Relaxed point defects in Sr4CN4 (Pnma)

Each is one defect in a periodic cell, named by the atoms that it adds and removes. Nearby atoms may have rearranged, and its site needn't be the most stable one. Unless it was free, the lattice is the bulk crystal's, which may come from another functional.

Sr in place of one N atom (C12N47Sr49, charge +2, atomic moments summing to 0.3 μB), loosely relaxed in r2SCAN:
108
Lattice="0 -11.446 0 -12.27 0 0 0 0 -14.4166" pbc="T T T"
Sr -1.663 -6.646 -13.933
Sr -1.663 -2.9 -13.931
Sr -1.732 -10.496 -13.783
N -9.411 -10.497 -13.69
C -8.25 -10.497 -13.255
N -9.233 -6.59 -13.29
N -9.235 -2.954 -13.29
Sr -4.867 -8.564 -13.028
Sr -4.853 -4.773 -13.045
Sr -4.867 -0.98 -13.028
N -7.059 -10.498 -12.91
C -8.05 -6.634 -12.943
C -8.051 -2.908 -12.945
N -0.249 -4.774 -12.672
N -0.254 -8.555 -12.638
N -6.855 -6.672 -12.621
N -6.856 -2.868 -12.627
N -0.255 -0.989 -12.64
N -3.554 -10.494 -12.018
N -3.522 -6.68 -12.019
N -3.524 -2.865 -12.017
Sr -11.272 -10.498 -11.639
Sr -11.331 -6.625 -11.469
Sr -11.332 -2.918 -11.47
Sr -2.108 -4.771 -10.966
Sr -2.103 -8.554 -10.94
Sr -2.101 -0.99 -10.943
Sr -8.164 -8.562 -10.636
Sr -8.193 -4.772 -10.617
Sr -8.167 -0.979 -10.639
Sr -4.975 -10.493 -9.86
Sr -5.026 -6.663 -9.895
Sr -5.025 -2.884 -9.892
N -9.578 -10.493 -9.68
N -9.604 -6.662 -9.55
N -9.603 -2.88 -9.551
N -0.72 -10.495 -9.331
N -0.704 -6.654 -9.195
N -0.704 -2.884 -9.197
N -6.3 -8.587 -8.968
N -6.329 -4.771 -8.951
N -6.298 -0.956 -8.97
C -1.819 -10.496 -8.761
C -1.831 -6.666 -8.673
C -1.83 -2.876 -8.673
Sr -10.952 -8.62 -8.574
Sr -10.954 -0.922 -8.575
Sr -10.864 -4.77 -8.413
N -2.921 -10.498 -8.195
N -2.949 -6.68 -8.147
N -2.947 -2.865 -8.146
Sr -7.628 -10.495 -7.715
Sr -7.669 -6.66 -7.664
Sr -7.665 -2.881 -7.662
Sr -4.625 -8.543 -6.757
Sr -4.624 -0.998 -6.755
Sr -4.614 -4.769 -6.748
N -9.064 -8.534 -6.315
N -9.054 -1.009 -6.317
N -9.405 -4.773 -6.126
C -10.173 -8.071 -5.99
C -10.16 -1.483 -6
Sr -1.581 -10.49 -5.911
Sr -1.388 -6.632 -5.851
Sr -1.388 -2.907 -5.85
N -11.347 -7.878 -5.681
N -11.334 -1.689 -5.697
C -10.514 -4.775 -5.573
N -5.943 -6.654 -5.457
N -5.94 -2.888 -5.458
N -5.906 -10.491 -5.45
Sr -10.309 -10.502 -5.125
N -11.625 -4.777 -5.027
N -2.644 -8.549 -4.736
N -2.694 -4.77 -4.742
N -2.641 -0.989 -4.735
Sr -7.183 -8.573 -4.455
Sr -7.291 -4.766 -4.487
Sr -7.176 -0.971 -4.453
Sr -4.127 -10.493 -3.766
Sr -4.149 -6.64 -3.746
Sr -4.15 -2.9 -3.748
Sr -10.275 -6.691 -3.323
Sr -10.275 -2.854 -3.326
Sr -1.18 -8.554 -2.706
Sr -1.066 -4.774 -2.729
Sr -1.186 -0.991 -2.699
N -8.731 -8.593 -2.36
N -8.734 -0.948 -2.364
N -8.827 -4.772 -2.293
Sr -10.099 -10.494 -1.947
N -5.389 -8.571 -1.9
N -5.39 -0.964 -1.906
N -5.478 -4.766 -1.799
N -12.128 -6.754 -1.653
N -12.13 -2.791 -1.655
Sr -7.136 -10.492 -1.356
C -4.248 -8.601 -1.409
C -4.305 -4.771 -1.39
C -4.251 -0.942 -1.409
Sr -7.484 -6.643 -1.285
Sr -7.486 -2.896 -1.289
N -3.131 -8.633 -0.888
N -3.153 -4.777 -0.949
N -3.136 -0.92 -0.883
Sr -10.793 -4.772 -0.328
Sr -10.828 -8.214 -0.043
Sr -10.832 -1.329 -0.042

Sr in place of one N atom (C12N47Sr49, charge -2, atomic moments summing to 0.4 μB), loosely relaxed in r2SCAN:
108
Lattice="0 -11.446 0 -12.27 0 0 0 0 -14.4166" pbc="T T T"
Sr -8.375 -0.873 -14.064
Sr -1.685 -10.45 -13.894
Sr -1.525 -6.634 -13.917
Sr -1.601 -2.914 -13.89
N -9.045 -6.729 -13.537
N -8.598 -3.282 -13.375
C -6.831 -10.401 -13.239
C -7.288 -3.045 -13.11
Sr -4.737 -8.561 -13.014
C -7.942 -6.699 -12.978
Sr -4.801 -4.663 -12.976
Sr -4.823 -1.047 -12.975
N -0.18 -8.581 -12.694
N -0.282 -0.972 -12.735
N -0.102 -4.739 -12.648
N -6.827 -6.667 -12.436
N -6.522 -10.538 -12.026
N -3.417 -6.646 -11.958
N -3.354 -10.446 -11.932
N -6.672 -2.855 -11.946
N -3.328 -2.898 -11.933
Sr -11.057 -6.688 -11.795
Sr -10.985 -2.807 -11.825
Sr -11.266 -10.539 -11.637
Sr -1.984 -8.546 -10.931
Sr -1.945 -4.759 -10.922
Sr -2.004 -0.981 -10.937
Sr -8.13 -8.713 -10.749
Sr -8.154 -4.669 -10.75
Sr -8.094 -0.974 -10.563
Sr -5.123 -6.667 -9.976
Sr -5.055 -10.506 -9.905
Sr -5.13 -2.851 -9.943
N -9.649 -6.691 -9.673
N -9.643 -10.502 -9.556
N -9.682 -2.835 -9.567
N -0.716 -10.508 -9.075
N -6.347 -8.587 -8.917
N -0.754 -6.686 -8.926
N -6.36 -4.774 -8.89
N -0.76 -2.867 -8.888
N -6.346 -0.942 -8.773
C -1.866 -10.489 -8.604
Sr -10.916 -8.571 -8.595
C -1.942 -6.67 -8.565
Sr -10.944 -4.769 -8.618
C -1.946 -2.854 -8.522
Sr -10.934 -0.959 -8.511
N -2.99 -10.468 -8.096
N -3.104 -6.655 -8.15
N -3.101 -2.84 -8.09
Sr -7.747 -6.675 -7.778
Sr -7.719 -10.492 -7.631
Sr -7.729 -2.857 -7.626
Sr -4.663 -8.566 -6.821
Sr -4.678 -4.761 -6.829
Sr -4.673 -0.952 -6.763
N -9.385 -8.551 -6.309
N -9.394 -4.778 -6.321
N -9.302 -0.935 -6.12
Sr -1.402 -6.657 -5.856
Sr -1.392 -10.474 -5.829
C -10.498 -8.566 -5.775
C -10.5 -4.752 -5.772
Sr -1.387 -2.854 -5.832
C -10.463 -0.939 -5.699
N -5.991 -6.663 -5.536
N -6.04 -10.471 -5.419
N -6.053 -2.856 -5.415
N -11.633 -8.576 -5.273
N -11.636 -0.942 -5.291
N -11.625 -4.734 -5.247
N -2.699 -8.561 -4.815
N -2.686 -4.761 -4.792
N -2.725 -0.94 -4.815
Sr -7.345 -8.523 -4.624
Sr -7.347 -4.806 -4.603
Sr -7.237 -0.938 -4.365
Sr -4.209 -6.654 -3.853
Sr -4.185 -10.445 -3.822
Sr -4.196 -2.886 -3.81
Sr -10.283 -10.482 -3.371
Sr -10.338 -6.659 -3.439
Sr -10.293 -2.819 -3.364
Sr -1.179 -8.524 -2.704
Sr -1.145 -4.778 -2.677
Sr -1.32 -0.951 -2.726
N -8.829 -8.525 -2.505
N -8.855 -4.815 -2.489
N -5.452 -0.927 -2.206
N -8.87 -0.918 -2.12
N -5.372 -8.45 -2.017
N -5.406 -4.87 -2.024
N -12.235 -10.472 -1.848
N -12.181 -2.839 -1.783
N -12.089 -6.664 -1.682
Sr -7.257 -10.209 -1.488
C -4.265 -8.492 -1.456
C -4.301 -4.816 -1.459
Sr -7.345 -3.104 -1.459
C -4.402 -0.939 -1.545
Sr -7.535 -6.677 -1.385
N -3.172 -8.53 -0.886
N -3.204 -4.762 -0.895
N -3.334 -0.956 -0.917
Sr -11.234 -0.871 -0.553
Sr -10.771 -8.559 -0.437
Sr -10.608 -4.707 -0.408

C in place of one N atom (C13N47Sr48, charge -1), relaxed in r2SCAN:
108
Lattice="0 -11.446 0 -12.27 0 0 0 0 -14.4166" pbc="T T T"
Sr -1.522 -10.493 -13.947
Sr -1.524 -6.688 -13.949
Sr -1.524 -2.851 -13.95
N -9.193 -10.49 -13.51
N -9.065 -6.655 -13.496
N -9.066 -2.878 -13.497
C -8.019 -10.491 -13.017
Sr -4.75 -8.618 -13.046
C -7.936 -6.631 -12.99
Sr -4.732 -4.769 -13.032
C -7.937 -2.905 -12.991
Sr -4.751 -0.921 -13.045
N -0.166 -8.573 -12.674
N -0.156 -4.769 -12.684
N -0.167 -0.965 -12.675
C -6.795 -10.493 -12.565
N -6.793 -6.605 -12.51
N -6.794 -2.933 -12.512
N -3.362 -10.491 -11.994
N -3.423 -6.668 -11.973
N -3.424 -2.869 -11.973
Sr -11.113 -10.492 -11.743
Sr -11.109 -6.678 -11.745
Sr -11.11 -2.86 -11.745
Sr -1.963 -8.585 -10.961
Sr -1.958 -4.769 -10.966
Sr -1.964 -0.952 -10.962
Sr -8.1 -8.621 -10.707
Sr -8.1 -0.917 -10.708
Sr -8.107 -4.768 -10.645
Sr -5.061 -10.493 -9.988
Sr -5.018 -6.677 -9.921
Sr -5.017 -2.862 -9.92
N -9.593 -10.491 -9.617
N -9.588 -6.67 -9.644
N -9.589 -2.867 -9.643
N -0.69 -10.489 -9.018
N -0.686 -6.668 -9.039
N -0.685 -2.863 -9.04
N -6.312 -8.581 -8.939
N -6.306 -4.77 -8.933
N -6.312 -0.959 -8.94
C -1.861 -10.492 -8.602
Sr -10.884 -8.584 -8.592
C -1.849 -6.674 -8.604
Sr -10.891 -4.769 -8.59
C -1.848 -2.864 -8.604
Sr -10.884 -0.952 -8.592
N -3.01 -10.496 -8.149
N -2.99 -6.681 -8.131
N -2.989 -2.866 -8.131
Sr -7.674 -10.493 -7.678
Sr -7.679 -6.689 -7.681
Sr -7.677 -2.85 -7.681
Sr -4.617 -8.595 -6.781
Sr -4.622 -4.769 -6.765
Sr -4.618 -0.946 -6.783
N -9.312 -8.58 -6.276
N -9.32 -4.766 -6.287
N -9.312 -0.949 -6.276
Sr -1.378 -10.493 -5.834
C -10.444 -8.585 -5.781
Sr -1.386 -6.677 -5.83
C -10.45 -4.769 -5.786
Sr -1.385 -2.864 -5.83
C -10.444 -0.952 -5.781
N -5.967 -10.492 -5.479
N -5.977 -6.679 -5.476
N -5.976 -2.859 -5.476
N -11.595 -8.588 -5.313
N -11.6 -4.772 -5.315
N -11.595 -0.956 -5.313
N -2.688 -8.586 -4.785
N -2.697 -4.771 -4.786
N -2.687 -0.955 -4.785
Sr -7.266 -8.593 -4.504
Sr -7.283 -4.769 -4.526
Sr -7.265 -0.946 -4.504
Sr -4.165 -10.493 -3.777
Sr -4.169 -6.683 -3.782
Sr -4.169 -2.857 -3.782
Sr -10.273 -10.493 -3.425
Sr -10.3 -6.681 -3.432
Sr -10.3 -2.86 -3.432
Sr -1.126 -8.588 -2.684
Sr -1.141 -4.77 -2.69
Sr -1.126 -0.952 -2.683
N -8.827 -8.569 -2.422
N -8.828 -4.77 -2.431
N -8.827 -0.971 -2.422
N -5.446 -8.568 -1.92
N -5.455 -4.769 -1.905
N -5.445 -0.971 -1.921
N -12.091 -10.492 -1.739
N -12.107 -6.67 -1.734
N -12.107 -2.869 -1.734
C -4.301 -8.581 -1.439
Sr -7.512 -6.678 -1.378
C -4.308 -4.771 -1.429
Sr -7.511 -2.861 -1.378
C -4.301 -0.96 -1.439
Sr -7.513 -10.492 -1.277
N -3.173 -8.595 -0.933
N -3.179 -4.773 -0.926
N -3.174 -0.949 -0.932
Sr -10.732 -4.769 -0.461
Sr -10.702 -8.609 -0.433
Sr -10.702 -0.929 -0.433
